Relaxed structures: R-3m GeSb2Te4(0001) on P63/mmc Na3As(0001)

4 cells of GeSb2Te4(0001) on 3 of Na3As(0001), with [11-20] along [1-100]; the film is strained by +1.9% and +1.9% in the plane and −2.1% along its normal. The learned potential PET-MAD placed the film on the substrate, for up to three pairs of terminations. DFT then relaxed up to 6 Å on each side of the interface, with the rest of the substrate held and the rest of the film rigid, and the same atoms of each slab alone.

The interface (15 As, 8 Ge, 45 Na, 16 Sb and 32 Te atoms), relaxed in r2SCAN+rVV10:
116
Lattice="0 8.6788 0 -7.5161 -4.3394 0 0 0 60.48" pbc="T T F"
Na -7.514 -1.445 6.618
Na -2.503 -1.445 6.618
Na -5.009 2.894 6.618
As -2.505 1.444 8.047
As -5.01 5.784 8.047
As 0 5.784 8.047
Na -5.009 -0.002 8.127
Na -7.515 4.338 8.127
Na -2.504 4.338 8.127
Na -5.016 2.888 9.614
Na -0.006 2.888 9.614
Na -2.511 7.228 9.614
Na -5.023 -2.895 11.032
Na -2.518 1.445 11.032
Na -0.012 5.784 11.032
As -2.505 -1.446 12.551
Na -5.011 0 12.551
Na 0 0 12.551
As -5.011 2.893 12.551
As 0 2.893 12.551
Na -2.505 4.339 12.551
Na -5.011 -2.893 14.061
Na -2.505 1.447 14.061
Na 0 5.786 14.061
Na -2.505 -1.446 15.505
Na -5.011 2.893 15.505
Na 0 2.893 15.505
As -5.011 -2.893 17.015
Na -5.011 0 17.015
Na 0 0 17.015
As -2.505 1.447 17.015
Na -2.505 4.339 17.015
As 0 5.786 17.015
Na -2.505 -1.446 18.525
Na -5.011 2.893 18.525
Na 0 2.893 18.525
Na -5.011 -2.893 19.97
Na -2.505 1.447 19.97
Na 0 5.786 19.97
As -2.505 -1.446 21.48
Na -5.011 0 21.48
Na 0 0 21.48
As -5.011 2.893 21.48
As 0 2.893 21.48
Na -2.505 4.339 21.48
Na -5.003 -2.844 22.968
Na -7.48 1.411 22.97
Na -2.558 1.429 22.966
Na -0.211 2.756 24.546
Na -5.03 3.134 24.541
Na -2.293 7.127 24.539
Na -5.013 -0.007 25.114
As -5.015 -2.82 25.912
As -7.447 1.407 25.914
As -2.579 1.398 25.903
Na -2.501 4.327 26.522
Na 0 8.678 26.563
Na -6.864 -1.06 27.524
Na -3.148 -1.09 27.508
Na -5.004 2.156 27.516
Te -1.261 2.15 29.779
Te -4.982 4.398 29.773
Te -1.185 6.498 29.774
Te -4.982 0.009 29.914
Sb -2.497 4.309 31.474
Sb -6.37 -2.166 31.558
Sb -2.457 -0.147 31.565
Sb -6.173 2.235 31.56
Te -7.493 -0.007 33.456
Te -3.741 2.187 33.456
Te -7.491 4.339 33.471
Te -3.718 6.505 33.46
Ge -4.993 -0.013 35.137
Ge -1.235 2.156 35.137
Ge -4.993 4.326 35.137
Ge -1.235 6.496 35.137
Te -6.245 -2.184 36.799
Te -2.487 -0.014 36.799
Te -6.245 2.155 36.799
Te -2.487 4.325 36.799
Sb -7.499 -0.014 38.771
Sb -3.741 2.155 38.771
Sb -7.499 4.325 38.771
Sb -3.741 6.495 38.771
Te -4.992 -0.014 40.431
Te -1.234 2.156 40.431
Te -4.992 4.325 40.431
Te -1.234 6.495 40.431
Te -6.245 -2.185 43.294
Te -2.487 -0.015 43.294
Te -6.245 2.154 43.294
Te -2.487 4.324 43.294
Sb -7.498 -0.012 44.957
Sb -3.74 2.157 44.957
Sb -7.498 4.327 44.957
Sb -3.74 6.497 44.957
Te -4.993 -0.015 46.931
Te -1.235 2.155 46.931
Te -4.993 4.325 46.931
Te -1.235 6.494 46.931
Ge -6.246 -2.183 48.596
Ge -2.488 -0.013 48.596
Ge -6.246 2.156 48.596
Ge -2.488 4.326 48.596
Te -7.497 -0.012 50.226
Te -3.739 2.157 50.226
Te -7.497 4.327 50.226
Te -3.739 6.497 50.226
Sb -4.989 -0.014 52.205
Sb -1.23 2.156 52.205
Sb -4.989 4.326 52.205
Sb -1.23 6.495 52.205
Te -6.242 -2.185 53.867
Te -2.484 -0.015 53.867
Te -6.242 2.154 53.867
Te -2.484 4.324 53.867

The strained slab of R-3m GeSb2Te4(0001) alone (8 Ge, 16 Sb and 32 Te atoms), relaxed in r2SCAN+rVV10:
56
Lattice="0 8.6788 0 -7.5161 -4.3394 0 0 0 38.4" pbc="T T F"
Te -4.97 0.019 7.178
Te -1.212 2.189 7.178
Te -4.97 4.358 7.178
Te -1.212 6.528 7.178
Sb -6.246 -2.189 8.844
Sb -2.488 -0.019 8.844
Sb -6.246 2.15 8.844
Sb -2.488 4.32 8.844
Te -7.475 0.02 10.811
Te -3.717 2.189 10.811
Te -7.475 4.359 10.811
Te -3.717 6.529 10.811
Ge -4.984 -0.004 12.471
Ge -1.226 2.166 12.471
Ge -4.984 4.336 12.471
Ge -1.226 6.505 12.471
Te -6.236 -2.174 14.132
Te -2.478 -0.005 14.132
Te -6.236 2.165 14.132
Te -2.478 4.335 14.132
Sb -7.49 -0.005 16.104
Sb -3.732 2.165 16.104
Sb -7.49 4.335 16.104
Sb -3.732 6.504 16.104
Te -4.983 -0.004 17.764
Te -1.225 2.165 17.764
Te -4.983 4.335 17.764
Te -1.225 6.505 17.764
Te -6.236 -2.175 20.627
Te -2.478 -0.006 20.627
Te -6.236 2.164 20.627
Te -2.478 4.334 20.627
Sb -7.489 -0.003 22.29
Sb -3.731 2.167 22.29
Sb -7.489 4.337 22.29
Sb -3.731 6.506 22.29
Te -4.984 -0.005 24.264
Te -1.226 2.165 24.264
Te -4.984 4.334 24.264
Te -1.226 6.504 24.264
Ge -6.237 -2.174 25.929
Ge -2.479 -0.004 25.929
Ge -6.237 2.166 25.929
Ge -2.479 4.336 25.929
Te -7.488 -0.003 27.559
Te -3.73 2.167 27.559
Te -7.488 4.337 27.559
Te -3.73 6.506 27.559
Sb -4.979 -0.004 29.538
Sb -1.221 2.166 29.538
Sb -4.979 4.335 29.538
Sb -1.221 6.505 29.538
Te -6.233 -2.175 31.2
Te -2.475 -0.006 31.2
Te -6.233 2.164 31.2
Te -2.475 4.334 31.2
